Relaxed surfaces of GeTeIn2 (I-42d)

Miller indices refer to the conventional cell with roughly a = 6.5 Å, c = 12.1 Å. A slab's termination, or an adsorbate's site, needn't be the most stable one. Unless it was free, the lattice is the bulk crystal's, which may come from another functional.

A (102) slab (10 Ge, 20 In and 10 Te atoms), relaxed in r2SCAN+rVV10:
40
Lattice="6.3566 0 0 0 18.002 0 0 0 23.7352" pbc="T T F"
Ge 3.367 11.364 6.836
Ge 3.512 6.804 6.901
Te 3.195 2.251 7.296
Te 3.132 15.738 7.262
In 2.257 9.088 7.597
In 2.014 4.863 7.793
In 1.792 13.153 7.923
In 1.691 17.984 8.088
In 4.566 11.421 9.226
In 4.323 6.839 9.461
Te 6.281 9.027 9.481
Ge 6.193 13.444 9.602
In 4.867 15.684 9.58
Te 6.222 4.517 9.671
In 4.611 2.102 9.843
Ge 6.11 17.975 9.775
In 1.44 0.182 11.796
Ge 3.081 6.784 11.777
Te 3.06 11.269 11.828
In 1.798 4.506 11.868
In 1.44 8.831 11.939
In 1.146 13.507 11.868
Te 3.06 15.745 11.907
Ge 3.081 2.228 11.958
In 4.611 6.911 13.892
Ge 6.11 9.04 13.961
Te 6.222 4.496 14.064
Ge 6.193 13.57 14.134
In 4.867 11.331 14.156
In 4.323 2.173 14.274
Te 6.281 17.988 14.254
In 4.566 15.593 14.51
In 1.691 9.03 15.647
In 1.792 13.861 15.813
In 2.014 4.15 15.942
In 2.257 17.926 16.138
Te 3.195 6.762 16.439
Te 3.132 11.276 16.473
Ge 3.512 2.209 16.834
Ge 3.367 15.65 16.899

A (001) slab (4 Ge, 8 In and 4 Te atoms), relaxed in r2SCAN+rVV10:
16
Lattice="6.3566 0 0 0 6.3566 0 0 0 27.0855" pbc="T T F"
Ge 6.007 0.325 8.488
In 1.521 4.957 8.482
Te 3.392 2.996 8.798
In 1.296 1.49 10.332
In 5.122 4.882 10.353
Ge 0.053 3.195 11.895
Te 3.21 0.008 11.996
In 4.824 1.941 13.533
In 1.646 4.415 13.552
Te 0.031 6.349 15.089
Ge 3.231 3.162 15.191
In 1.944 1.474 16.732
In 4.474 4.866 16.754
Te 0.213 3.36 18.287
In 4.699 1.4 18.604
Ge 2.829 6.031 18.597
